Relaxed surfaces of Ba6AgO2 (C2/c)

Miller indices refer to the conventional cell with roughly a = 15.4 Å, b = 14.2 Å, c = 7.8 Å, beta = 102.5°. A slab's termination, or an adsorbate's site, needn't be the most stable one. Unless it was free, the lattice is the bulk crystal's, which may come from another functional.

A (331) slab (8 Ag, 48 Ba and 16 O atoms, net moment 0.7 μB), relaxed in r2SCAN+rVV10 with the first 30 atoms held:
72
Lattice="10.4038 0 0 -5.0653 26.5456 0 0 0 26.7256" pbc="T T F"
Ba 7.97 7.674 11.082
Ba -0.142 15.878 11.274
Ba 0.856 20.347 11.358
Ba 2.029 25.154 11.406
Ba 7.495 3.485 11.459
Ag 2.043 10.955 11.735
Ag 3.268 15.575 12.041
Ba -2.149 23.059 12.348
Ba 3.348 1.369 12.394
Ba 4.471 6.174 12.418
Ba 5.447 10.667 12.51
Ba -2.627 18.88 12.723
Ba 6.561 15.004 12.925
O -1.006 20.828 12.934
O -1.82 16.46 13.001
O 8.592 3.122 13.725
Ba 0.18 4.593 13.809
O 2.718 25.278 13.799
Ba 9.388 0.688 13.994
Ba 1.276 8.893 14.186
Ba 2.274 13.361 14.271
Ba 3.447 18.169 14.319
Ba 3.848 23.045 14.371
Ag 3.461 3.97 14.648
Ag 4.687 8.59 14.953
Ba -0.731 16.074 15.26
Ba -0.299 20.929 15.306
Ba 0.824 25.734 15.33
Ba 6.866 3.682 15.423
Ba -1.209 11.895 15.635
Ba -2.351 18.355 8.047
Ba 6.846 14.423 8.267
O 6.32 16.805 8.423
Ba -1.42 23.005 8.397
Ba 4.536 1.017 8.529
Ba 5.65 5.625 8.502
Ba 6.013 10.405 8.549
O 5.183 12.674 8.602
Ag 0.941 17.915 8.891
Ag 1.928 22.683 9.203
Ba 3.03 13.207 9.42
Ba 1.453 3.562 9.546
Ba 4.325 17.558 9.533
Ba 1.809 8.369 9.643
Ba -4.013 25.874 9.775
O 2.575 1.401 9.864
Ba 5.232 21.946 9.87
O -3.228 23.45 9.959
O 7.152 10.079 10.738
O 6.367 5.723 10.75
Ba -1.236 11.512 11.017
Ba 7.97 8.054 15.69
O -0.421 9.479 15.97
O 0.399 13.833 15.955
O 4.922 22.672 16.766
Ba -3.528 24.169 16.83
O 4.198 18.158 16.864
Ba 5.714 20.239 16.944
Ba 4.899 11.2 17.053
Ba 2.499 2.032 17.192
Ba 5.323 16.004 17.205
Ba 3.7 6.385 17.272
Ag -0.241 23.399 17.493
Ag 5.924 1.54 17.796
O 1.548 6.888 18.107
Ba 0.72 9.162 18.163
Ba 1.117 13.932 18.207
Ba 2.228 18.547 18.183
O 0.497 2.761 18.314
Ba 3.109 23.117 18.317
Ba -0.092 5.134 18.464
Ba 9.193 1.203 18.719

A (11-1) slab (4 Ag, 24 Ba and 8 O atoms, net moment 3.3 μB), relaxed in r2SCAN+rVV10 with the first 12 atoms held:
36
Lattice="10.4038 0 0 -0.607 11.7324 0 0 0 28.2109" pbc="T T F"
Ag 3.563 7.615 11.799
Ba 0.282 8.522 12.317
Ba 6.386 2.186 12.679
O 6.467 11.557 13.087
Ba 0.311 3.855 13.196
Ba 4.573 10.092 13.722
Ba 3.794 5.384 14.489
Ba 8.072 11.597 15.052
O 1.933 3.877 15.155
Ba 2.639 1.534 15.537
Ba 8.081 6.916 15.96
Ag 4.789 7.862 16.422
Ba 5.307 1.528 7.99
Ba 9.149 7.982 8.504
Ba 3.616 9.441 8.967
O 4.14 0.032 9.322
Ba 9.703 3.233 9.262
Ag 6.348 4.015 9.892
Ba 2.879 4.939 9.993
Ba 2.377 0.984 10.822
O 1.18 3.317 10.805
O 8.67 8.475 10.758
Ba 7.54 10.763 10.963
Ba 6.964 6.755 11.61
Ba 1.402 8.709 16.72
Ba 0.815 4.655 17.262
O 7.844 0.371 17.482
Ba 6.66 2.719 17.47
O -0.277 6.965 17.509
Ba 5.538 10.485 18.269
Ag 2.131 11.504 18.332
Ba 9.777 0.431 18.966
O 4.954 3.68 19.017
Ba 4.79 6.017 19.27
Ba 9.58 7.33 19.771
Ba 3.654 2.243 20.279

A (22-1) slab (6 Ag, 36 Ba and 12 O atoms, net moment 3.5 μB), relaxed in r2SCAN+rVV10 with the first 18 atoms held:
54
Lattice="10.4038 0 0 -2.0251 16.8008 0 0 0 28.6069" pbc="T T F"
Ba 6.179 15.917 12.501
Ba 0.311 4.476 12.671
Ba 6.386 2.738 12.85
Ba 3.794 6.39 13.261
O 7.276 13.772 13.317
Ba 1.378 10.243 13.947
Ba 8.081 8.376 14.013
Ag 4.789 9.427 14.067
O 7.074 0.726 14.151
O 1.933 5.265 14.464
Ag 2.145 13.396 14.512
Ba 5.549 12.58 14.649
Ba -1.136 14.433 14.634
O -0.3 9.036 15.313
Ba 3.155 16.428 15.31
Ba 2.639 3.259 15.735
Ba 8.679 1.533 15.944
Ba 0.789 6.885 16.105
Ba 7.631 10.176 7.788
Ba -0.415 15.334 8.197
Ba 5.646 13.549 8.368
Ba 5.145 0.353 8.832
O 8.609 8.39 8.944
Ba 2.779 4.192 9.22
Ba 9.51 2.413 9.347
O 6.395 11.55 9.465
Ag 6.092 3.386 9.663
Ba 0.472 8.466 9.724
Ba 7.169 6.608 9.789
O 1.196 16.006 9.843
Ag 3.777 7.259 9.893
O 1.107 3.059 10.631
Ba 4.645 10.282 10.762
Ba 1.963 13.992 11.194
Ba 8.013 12.329 11.399
Ba 2.166 0.911 11.547
Ba 6.816 5.099 17.087
Ba -1.045 10.479 17.227
Ba 4.993 8.835 17.397
Ba 2.314 12.556 17.827
O 7.899 2.964 17.997
Ag 3.168 15.578 18.699
O 5.752 6.83 18.768
Ba -0.224 16.222 18.809
Ag 2.935 2.65 18.918
Ba 6.477 14.329 18.899
O 0.581 11.281 19.14
Ba 9.908 3.624 19.248
Ba 6.24 1.816 19.402
O -1.652 14.43 19.654
Ba 3.848 5.685 19.796
Ba 1.34 9.294 20.252
Ba 7.378 7.51 20.403
Ba -0.642 12.667 20.818

A (041) slab (8 Ag, 48 Ba and 16 O atoms, net moment 4.2 μB), relaxed in r2SCAN+rVV10 with the first 26 atoms held:
72
Lattice="15.276 0 0 3.7748 16.496 0 0 0 28.8049" pbc="T T F"
Ba 15.54 6.855 12.224
Ba 14.571 10.976 12.244
Ag 4.258 12.405 12.285
Ba 5.034 0.853 12.792
Ba 0.709 2.833 12.8
Ag 5.223 7.818 13.263
Ba 10.183 9.232 13.35
Ba 9.22 13.343 13.366
Ba 11.67 4.598 13.636
Ba 5.468 15.092 13.756
O 7.901 15.423 14.089
O 13.959 15.835 14.284
Ba 16.392 16.301 14.329
Ba 6.419 10.662 14.421
O 8.863 11.105 14.521
O 14.928 11.498 14.707
Ba 17.372 11.856 14.987
Ba 7.344 5.858 15.164
Ba 8.865 1.215 15.436
Ba 13.608 13.591 15.416
Ag 13.827 2.645 15.477
Ba 3.103 7.588 15.984
Ba 14.053 9.569 15.991
Ag 18.568 14.553 16.455
Ba 8.252 15.967 16.542
Ba 3.514 3.582 16.558
Ba 5.23 3.493 8.286
O 3.028 2.884 8.632
Ba 9.7 15.081 8.647
Ba 15.413 9.084 8.759
Ba 1.263 4.507 9.019
O 7.415 14.967 8.998
Ba 2.321 0.567 9.155
Ag 3.768 6.897 9.165
Ba 10.696 10.592 9.621
Ba 6.4 12.886 9.552
Ba 12.067 2.453 10.121
Ag 7.135 1.22 10.19
Ba 11.224 6.625 10.192
Ba 7.372 8.058 10.517
Ba 17.395 14.212 10.453
O 9.788 8.684 10.763
O 15.949 9.141 11.049
O 10.952 4.298 11.187
Ba 3.161 9.531 11.245
O 1.492 4.783 11.493
Ba 8.497 3.832 11.556
Ba 13.143 15.607 11.944
Ba 3.914 5.069 12.021
Ba 15.137 5.367 16.8
Ba 9.673 11.344 16.855
O 2.294 5.656 17.298
Ba 10.571 6.63 17.281
Ba 0.576 0.92 17.492
O 8.104 6.161 17.599
O 3.067 1.298 17.726
O 9.24 1.772 18.051
Ba 11.669 2.362 18.255
Ba 5.383 12.691 18.31
Ba 7.822 3.836 18.609
Ag 11.988 9.235 18.597
Ba 7.001 7.998 18.701
Ba 16.409 14.056 19.163
Ba 12.092 16.349 19.165
Ag 15.351 3.514 19.642
Ba 16.7 9.878 19.591
O 15.37 11.967 19.666
Ba 2.543 5.936 19.765
Ba 3.522 1.364 20.027
O 16.031 7.542 20.108
Ba 13.095 11.894 20.102
Ba 13.843 6.925 20.521

A (42-1) slab (8 Ag, 48 Ba and 16 O atoms, net moment 6.7 μB), relaxed in r2SCAN+rVV10 with the first 26 atoms held:
72
Lattice="11.7481 0 0 -0.9141 20.8784 0 0 0 29.4782" pbc="T T F"
Ba 3.264 1.886 12.066
Ba 3.753 6.776 12.513
Ba 9.833 18.573 12.573
O 1.919 11.696 12.678
O 0.431 18.344 13.528
Ba 4.262 11.493 13.632
Ba 11.253 2.422 13.729
O 1.898 1.854 14.133
Ba -0.033 7.332 14.131
Ba 5.105 15.547 14.458
Ba 5.703 19.57 14.508
Ag 9.293 5.142 14.571
Ba 0.363 11.871 14.597
Ba 6.663 3.175 14.851
Ag 9.475 9.917 14.888
Ba 0.443 16.311 14.942
Ba 1.028 20.355 15.02
Ba 7.055 7.731 15.345
O 5.166 13.171 15.362
Ba 7.543 12.621 15.793
Ba 2.789 3.539 15.852
O 5.71 17.541 15.957
O 5.135 3.311 16.807
Ba 8.052 17.338 16.912
Ba 3.295 8.267 17.008
Ba 3.758 13.177 17.411
Ba 9.393 7.904 8.088
Ba 8.426 4.012 8.282
Ba 10.052 12.37 8.549
Ba 10.134 16.99 8.816
Ba 11.373 1.012 8.997
O 9.3 2.041 9.218
Ba 6.152 12.7 9.312
O 9.501 5.965 9.474
O 8.351 12.548 10.245
Ba 6.449 17.467 10.277
Ba 0.223 5.732 10.373
O 8.782 16.903 10.78
Ba 7.873 1.227 11.003
Ba 1.309 9.744 11.13
Ba 1.864 13.705 11.253
Ag 5.808 3.975 11.452
Ba 8.182 6.143 11.629
Ba 1.864 18.147 11.592
Ag 4.456 20.051 11.566
Ba 8.442 10.474 11.752
Ba 8.973 14.562 11.816
O 1.401 7.344 11.936
O 5.647 7.699 17.569
Ba 9.886 0.26 17.698
Ba 10.217 4.354 17.712
Ba 4.134 17.867 17.739
Ba 10.586 8.836 17.827
Ag 1.707 15.754 17.835
Ag 1.206 11.048 17.959
Ba 5.085 1.3 18.202
Ba 5.755 5.267 18.309
Ba 10.912 13.778 18.597
O 9.547 18.881 18.731
Ba 0.149 18.524 18.969
Ba 6.831 9.257 19.142
O 10.334 2.289 19.283
Ag 6.316 19.851 19.359
Ag 6.378 16.923 19.819
O 9.306 8.942 20.009
Ba 0.743 2.36 20.31
O 9.498 12.848 20.321
Ba 7.356 13.725 20.644
Ba 8.494 2.239 20.842
Ba 8.764 18.655 21.009
Ba 10.378 10.861 21.239
Ba 9.415 6.94 21.321

A (11-2) slab (6 Ag, 36 Ba and 12 O atoms, net moment 4.1 μB), relaxed in r2SCAN+rVV10 with the first 22 atoms held:
54
Lattice="10.4038 0 0 0.204 20.8132 0 0 0 28.1533" pbc="T T F"
Ba 3.794 3.947 11.839
O 1.933 2.307 11.994
O 6.467 10.247 12.463
Ba 4.573 8.655 12.602
Ba 5.779 12.615 12.824
O 8.087 19.119 13.063
Ba 6.361 17.343 13.27
Ba 8.081 4.934 13.719
Ag 2.956 18.044 13.708
Ba 10.108 14.035 13.843
Ba 6.786 0.452 13.876
Ba 0.789 2.431 14.297
Ba 8.072 9.662 14.34
Ag 4.789 5.685 14.457
Ba 10.079 18.74 14.487
Ba 1.378 6.375 14.908
O 10.104 4.566 15.13
Ba 2.032 11.092 15.329
Ba 3.187 15.076 15.554
O 1.325 13.436 15.708
O 5.656 0.562 16.178
Ba 3.966 19.784 16.316
Ba 3.319 9.56 7.989
Ba 4.565 13.468 8.185
O 3.299 11.677 8.953
Ba 6.916 6.26 9.208
Ag 3.562 6.854 9.991
O 8.377 7.875 9.964
Ba 9.044 14.747 9.953
Ba 7.578 10.148 10.171
Ba 0.102 2.785 10.451
Ba 8.6 19.377 10.719
Ba 0.196 7.453 10.786
Ba 1.698 12.082 10.81
Ag 5.674 15.249 10.762
Ba 2.242 16.128 11.133
O 0.538 14.324 11.406
Ba 2.949 20.753 11.685
Ba 4.871 2.95 16.477
O 7.25 9.36 16.78
Ba 5.544 7.565 17.037
Ag 2.124 8.479 17.399
Ba 6.101 11.61 17.376
Ba 7.565 16.213 17.37
Ba 9.572 4.287 17.464
Ba 7.474 0.078 17.725
Ba 0.205 13.533 17.997
Ba 9.166 8.947 18.217
O 9.803 15.807 18.166
Ag 4.211 16.887 18.163
Ba 0.842 17.437 18.932
O 4.51 12.015 19.245
Ba 3.211 10.24 19.988
Ba 4.47 14.157 20.155

A (131) slab (6 Ag, 36 Ba and 12 O atoms, net moment 3.7 μB), relaxed in r2SCAN+rVV10 with the first 18 atoms held:
54
Lattice="11.7481 0 0 -3.6294 18.3979 0 0 0 26.317" pbc="T T F"
O 3.809 9.533 11.621
O 0.562 6.471 11.717
Ba 2.904 7.23 12.332
Ba 6.186 9.667 12.306
Ba 7.043 5.008 12.353
Ba -0.995 8.261 12.432
Ba 3.837 1.339 12.506
Ba 2.4 11.361 12.544
Ba -2.261 12.624 12.74
Ba -0.043 4.231 12.814
Ba 1.139 15.69 12.854
Ba 8.512 0.527 12.973
Ba 5.728 14.348 13.017
Ba -2.736 16.748 12.984
O -0.389 17.495 13.621
O 8.121 14.451 13.706
Ag 8.117 7.634 14.306
Ag -0.023 10.759 14.696
Ba -1.832 15.124 8.521
O 7.565 14.873 8.589
Ba -0.959 10.633 8.767
O 4.299 12.028 8.833
Ba 6.681 12.584 8.797
Ba 2.739 13.78 8.781
Ba 6.246 16.79 8.818
Ba 7.578 7.008 8.887
Ba 3.678 9.714 9.108
Ba 1.728 18.321 9.059
Ba 8.72 3.124 9.182
Ba 1.465 1.498 9.269
Ba 4.677 3.988 9.32
Ba 0.44 6.176 9.302
O 7.034 4.779 9.743
O 3.809 1.642 9.894
Ag 0.093 13.174 10.614
Ag 3.798 16.34 10.984
O -0.016 3.975 15.442
O 8.504 0.807 15.579
Ba 6.768 2.599 15.848
Ba 2.408 4.115 15.926
Ba -0.307 17.847 16.01
Ba 10.798 1.702 16.093
Ba 10.224 5.743 16.241
Ba 8.248 14.245 16.217
Ba 5.694 7.059 16.55
Ba 5.25 11.353 16.533
O 7.625 11.933 16.545
Ba 1.112 13.335 16.48
Ba 4.337 17.05 16.504
Ba 9.152 10.17 16.592
Ba 2.068 8.892 16.802
O 4.411 9.064 16.843
Ag 4.954 4.087 18.205
Ag 7.699 4.652 18.189

A (001) slab (4 Ag, 24 Ba and 8 O atoms, net moment 5.2 μB), relaxed in r2SCAN+rVV10 with the first 16 atoms held:
36
Lattice="10.4038 0 0 -0.811 10.3722 0 0 0 29.6049" pbc="T T F"
Ba 7.702 7.895 11.979
Ba 4.112 4.095 12.268
O 2.434 5.864 12.709
Ag 7.523 4.578 12.937
O 8.39 9.977 13.164
Ba 7.307 1.14 13.605
Ba 0.412 5.015 13.894
Ba 3.523 7.559 14.251
Ba 9.52 9.256 15.353
Ba 3.016 1.46 15.687
Ba 6.528 5.263 16.003
O 4.667 6.85 16.446
Ag 6.298 1.831 16.663
O 1.025 0.596 16.881
Ba 9.702 2.328 17.324
Ba 5.373 8.902 17.64
Ba 1.697 2.763 8.248
Ba 8.563 10.155 8.171
Ba 4.947 6.539 8.256
Ag 4.933 3.201 9.177
O 10.08 1.805 9.254
O 3.615 7.874 9.575
Ba 8.273 3.527 9.817
Ba 4.014 10.181 10.066
Ba 1.592 6.926 10.542
Ba 0.403 0.875 11.729
Ba 3.043 5.577 17.868
Ba 1.057 9.9 19.045
Ba 9.04 6.636 19.513
Ba 5.567 2.904 19.786
O 9.427 8.95 19.989
O 3.766 4.636 20.339
Ag 8.907 3.248 20.41
Ba 1.739 3.686 21.344
Ba 8.111 10.28 21.334
Ba 4.484 6.651 21.429

A (31-1) slab (6 Ag, 36 Ba and 12 O atoms, net moment 4.5 μB), relaxed in r2SCAN+rVV10 with the first 22 atoms held:
54
Lattice="11.7481 0 0 -4.7046 15.3869 0 0 0 28.9225" pbc="T T F"
Ba -0.038 2.432 12.124
Ba 4.61 6.218 12.079
Ba -1.878 9.495 12.349
Ba 2.757 13.306 12.383
O 5.151 12.665 12.657
Ba 5.195 10.153 13.017
O -1.871 7.204 13.333
Ba -1.832 13.803 13.64
Ag 5.502 0.397 13.786
Ba 7.925 2.631 13.823
Ba 0.471 6.802 14.222
Ba 6.042 13.945 14.696
Ba 3.264 2.761 15.094
Ag 5.685 4.995 15.113
Ba 8.32 6.966 15.245
O -3.36 13.519 15.58
Ba 1.314 10.587 15.893
O 1.376 8.073 16.27
Ba -3.348 11.23 16.528
Ba 3.753 7.444 16.573
Ba -0.496 2.931 16.832
Ba 1.912 14.507 16.799
Ba 6.188 4.494 7.854
Ba -1.376 8.301 7.915
Ba 1.288 5.288 8.862
O 0.559 7.517 8.971
Ba 5.791 8.805 9.152
O 6.465 2.723 9.27
Ba -1.007 12.886 9.35
Ba 8.706 1.917 9.712
Ag 8.445 10.588 9.681
Ba 2.007 9.013 10.369
Ba 6.37 13.154 10.564
Ba 4.69 1.786 10.678
Ag -2.887 15.3 10.767
O 4.453 8.528 11.125
Ba 9.229 5.627 11.441
O 9.335 3.133 11.807
O 1.882 2.231 17.124
Ba -2.701 15.115 17.456
O 2.06 12.208 17.778
Ag 9.374 5.465 18.105
Ba 6.518 3.57 18.222
Ba 0.136 7.582 18.353
Ba 4.512 11.727 18.53
Ba 2.516 3.43 19.225
Ag -1.925 10.159 19.21
O 4.761 2.631 19.65
Ba 7.524 7.862 19.562
Ba 0.731 11.933 19.755
O 5.948 13.216 19.944
Ba 9.921 0.055 20.058
Ba 5.048 0.849 21.049
Ba 7.898 12.44 20.98

A (11-2) slab (6 Ag, 36 Ba and 12 O atoms, net moment 5.4 μB), relaxed in r2SCAN+rVV10 with the first 21 atoms held:
54
Lattice="10.4038 0 0 0.204 20.8132 0 0 0 26.7444" pbc="T T F"
O 0.511 14.25 11.416
Ba 2.843 20.776 11.614
Ba 3.794 3.947 11.839
O 1.933 2.307 11.994
O 6.467 10.247 12.463
Ba 4.573 8.655 12.602
Ba 5.779 12.615 12.824
O 8.087 19.119 13.063
Ba 6.361 17.343 13.27
Ba 8.081 4.934 13.719
Ag 2.956 18.044 13.708
Ba 10.108 14.035 13.843
Ba 6.786 0.452 13.876
Ba 0.789 2.431 14.297
Ba 8.072 9.662 14.34
Ag 4.789 5.685 14.457
Ba 10.079 18.74 14.487
Ba 1.378 6.375 14.908
O 10.104 4.566 15.13
Ba 2.032 11.092 15.329
Ba 3.187 15.076 15.554
Ba 3.238 9.487 8.056
Ba 4.627 13.315 8.196
Ba 5.53 18.167 8.643
O 3.229 11.619 8.998
Ba 6.376 1.391 9.136
Ba 6.827 6.301 9.2
O 6.964 19.907 9.295
Ba 9.022 14.655 9.932
Ag 3.389 6.738 10.01
O 8.344 7.865 9.999
Ba 0.399 2.968 10.206
Ba 7.571 10.15 10.168
Ag 5.721 15.328 10.635
Ba 8.91 19.286 10.676
Ba 0.131 7.494 10.885
Ba 1.645 11.998 10.867
Ba 2.326 15.983 11.244
O 1.318 13.463 15.749
Ba 3.939 19.769 16.341
O 5.658 0.602 16.35
Ba 4.845 2.96 16.535
O 7.205 9.424 16.91
Ba 5.546 7.544 17.049
Ag 2.261 8.556 17.426
Ba 9.582 4.303 17.471
Ba 6.152 11.54 17.466
Ba 7.536 16.103 17.596
Ba 7.496 0.087 17.796
Ba 9.288 8.957 18.147
Ba 0.349 13.483 18.055
Ag 4.074 16.9 18.223
O 9.788 15.682 18.37
Ba 0.733 17.494 18.908

A (11-1) slab (4 Ag, 24 Ba and 8 O atoms, net moment 3.5 μB), relaxed in r2SCAN+rVV10 with the first 12 atoms held:
36
Lattice="10.4038 0 0 -0.607 11.7324 0 0 0 29.5412" pbc="T T F"
Ba 0.282 8.522 12.317
Ba 6.386 2.186 12.679
O 6.467 11.557 13.087
Ba 0.311 3.855 13.196
Ba 4.573 10.092 13.722
Ba 3.794 5.384 14.489
Ba 8.072 11.597 15.052
O 1.933 3.877 15.155
Ba 2.639 1.534 15.537
Ba 8.081 6.916 15.96
Ag 4.789 7.862 16.422
Ba 1.378 8.659 16.632
Ba 5.042 1.51 7.815
Ba 3.251 9.508 8.88
O 3.677 0.101 9.051
Ba 9.682 3.393 9.243
Ag 6.266 3.769 9.855
Ba 2.979 4.925 10.06
O 1.15 3.418 10.765
Ba 2.283 1.056 10.856
Ba 7.542 10.811 10.898
Ba 6.985 6.819 11.305
O 8.45 8.684 11.507
Ag 3.607 7.652 11.759
Ba 0.769 4.581 17.281
O 7.792 0.371 17.414
Ba 6.661 2.624 17.451
O -0.264 6.936 17.463
Ba 5.577 10.461 18.336
Ag 2.238 11.458 18.313
Ba 9.832 0.35 18.817
Ba 4.87 6.002 19.258
Ba 9.652 7.44 19.737
O 5.582 3.659 19.81
Ba 3.667 2.232 20.316
Ba 7.501 3.549 21.211

A (310) slab (6 Ag, 36 Ba and 12 O atoms, net moment 3.9 μB), relaxed in r2SCAN+rVV10 with the first 18 atoms held:
54
Lattice="7.6997 0 0 1.9161 22.445 0 0 0 29.1524" pbc="T T F"
Ba 1.468 7.761 12.554
Ba 4.593 18.211 12.779
O 1.386 13.4 13.332
Ba 5.798 5.8 13.714
Ag 5.775 21.373 13.716
Ba 8.166 15.672 13.785
O 5.224 11.284 14.069
Ba 3.836 13.415 14.097
Ba 1.953 4.151 14.29
O 0.548 6.264 14.323
Ba 5.345 1.896 14.633
Ba 7.68 11.766 14.671
Ag 1.925 18.683 14.654
O 4.409 4.149 15.061
Ba 3.118 21.843 15.605
Ba 4.288 9.786 15.806
Ba 6.956 19.48 16.417
Ba 0.732 7.226 16.598
Ba 1.975 9.469 8.332
Ba 8.975 21.899 8.354
Ag 3.783 12.262 9.088
Ba 5.548 19.671 9.269
O 8.037 20.129 9.639
Ba 1.769 17.993 9.661
Ba 5.696 7.097 9.76
Ba 5.061 15.487 9.798
Ba 0.918 4.379 10.233
O 4.259 17.737 10.274
Ba 4.797 3.267 10.692
Ag 7.661 9.856 10.719
Ba 8.773 13.029 10.911
O 6.37 5.185 11.123
Ba 1.962 0.856 11.764
O 2.511 3.273 11.794
Ba 4.798 10.573 11.763
Ba 8.379 20.767 12.133
Ba 3.203 16.828 17.288
Ba 4.568 4.844 17.423
O 1.445 0.097 18.084
Ag 5.722 8.016 18.303
Ba 7.493 14.796 18.307
Ba 0.506 2.358 18.411
Ba 3.9 0.145 18.756
Ba 3.745 13.067 18.826
O 7.149 20.455 18.802
O 6.166 12.897 18.98
O 2.322 15.224 19.089
Ag 1.891 5.347 19.192
Ba 1.96 20.843 19.299
Ba 7.127 10.864 19.634
Ba 3.095 8.314 20.135
Ba 6.243 18.859 20.361
Ba 6.91 6.119 20.79
Ba 2.397 16.173 21.19

A (10-1) slab (6 Ag, 36 Ba and 12 O atoms, net moment 6.2 μB), relaxed in r2SCAN+rVV10 with the first 18 atoms held:
54
Lattice="14.1281 0 0 0 15.2848 0 0 0 25.703" pbc="T T F"
Ba 0.877 2.184 11.625
O 5.957 4.4 11.632
Ba 6.195 9.827 11.63
O 1.133 12.044 11.643
Ba 12.863 5.582 11.999
Ba 8.297 13.233 11.984
Ba 11.025 1.872 12.208
Ba 3.961 5.771 12.224
Ba 10.184 9.537 12.174
Ba 3.12 13.39 12.258
Ba 5.799 2.061 12.433
Ba 1.233 9.694 12.448
O 13.022 3.243 12.8
Ba 7.941 5.458 12.808
O 8.197 10.883 12.789
Ba 13.259 13.101 12.802
Ag 8.469 0.487 14.078
Ag 12.684 8.129 14.078
Ba 13.176 1.034 8.244
Ba 1.259 4.476 8.194
Ba 8.013 8.677 8.244
Ba 5.8 12.116 8.19
Ba 8.145 0.948 8.336
Ba 13.05 8.595 8.331
Ba 3.174 0.846 8.472
Ba 10.158 4.583 8.509
Ba 3.888 8.488 8.476
Ba 11.045 12.233 8.505
O 8.213 3.274 8.577
O 12.988 10.92 8.595
O 1.092 2.146 8.931
O 5.97 9.789 8.939
Ba 6.123 4.432 9.123
Ba 0.956 12.074 9.135
Ag 1.387 7.078 10.294
Ag 5.658 14.717 10.287
Ba 13.204 3.256 15.319
Ba 7.997 10.897 15.307
O 8.172 5.423 15.472
O 13.013 13.065 15.464
Ba 3 3.017 15.71
Ba 4.07 10.643 15.718
O 1.126 4.462 15.888
O 5.941 12.096 15.874
Ba 10.988 14.417 15.943
Ba 10.194 6.775 15.955
Ba 8.548 3.06 16.147
Ba 12.63 10.705 16.145
Ba 1.084 6.788 16.193
Ba 5.971 14.421 16.198
Ba 6.094 6.249 16.389
Ba 0.959 13.893 16.389
Ag 5.651 2.957 17.677
Ag 1.403 10.602 17.666

A (33-1) slab (8 Ag, 48 Ba and 16 O atoms, net moment 1.7 μB), relaxed in r2SCAN+rVV10 with the first 40 atoms held:
72
Lattice="10.4038 0 0 -3.4432 23.2687 0 0 0 31.8143" pbc="T T F"
O 1.325 15.317 12.305
O -0.907 19.182 12.391
O 8.694 6.961 12.82
O 6.467 10.806 12.895
Ba 0.182 17.23 13.593
Ba 2.032 13.602 13.947
Ba 0.282 7.869 13.981
Ba -1.714 20.989 14.025
Ba 2.796 3.625 14.136
Ag 3.563 6.828 14.066
Ba 4.573 9.958 14.249
Ba 1.769 22.982 14.225
Ag 6.207 2.849 14.415
Ba 6.968 6.055 14.362
Ba 8.072 11.951 14.493
Ba 4.36 19.321 14.545
Ba 9.499 1.808 14.57
Ba 6.179 15.702 14.919
O -0.093 22.117 15.627
O 1.118 2.713 15.714
O 7.276 13.76 16.142
O 5.049 17.606 16.218
Ba 2.207 0.761 16.916
Ba 0.311 4.52 17.348
Ba -1.136 14.668 17.303
Ba 0.614 20.402 17.269
Ag 2.145 13.628 17.389
Ba 3.794 6.513 17.548
Ba 1.378 10.425 17.459
Ba 3.155 16.757 17.571
Ag 4.789 9.649 17.737
Ba 5.549 12.855 17.684
Ba 6.654 18.751 17.815
Ba 6.386 2.852 17.867
Ba 8.081 8.608 17.892
Ba 4.761 22.501 18.242
O 1.933 5.648 18.95
O -0.3 9.512 19.036
O 7.074 1.137 19.54
O 5.858 20.56 19.465
Ba 6.753 5.894 8.264
Ba 7.949 1.966 8.543
O 9.61 0.776 9.74
O 7.36 4.166 9.763
Ba 1.554 0.914 10.135
Ag 5.196 0.213 10.717
Ba -0.233 14.258 10.768
Ba 0.792 20.136 10.8
Ba 3.288 16.136 11.059
Ba 7.566 18.367 11.101
Ba 5.007 22.396 11.133
Ba 5.452 3.469 11.255
Ba 9.316 5.038 11.256
Ba 5.762 12.472 11.265
Ag 4.105 19.217 11.311
Ba 7.709 8.959 11.641
Ba 0.701 7.505 20.192
Ag 0.768 20.468 20.541
Ba 2.681 3.995 20.568
Ba -0.907 11.428 20.615
Ba 2.909 13.053 20.563
Ba -0.079 17.286 20.677
Ba 5.172 0.261 20.826
Ba -2.656 21.339 20.808
Ba 8.638 2.255 21.041
Ba 4.115 19.568 21.017
Ag 3.196 16.253 21.125
Ba 6.805 15.607 21.701
O 1.038 12.341 22.109
O -1.245 15.688 22.123
Ba 0.417 14.53 23.335
Ba 1.697 10.633 23.594
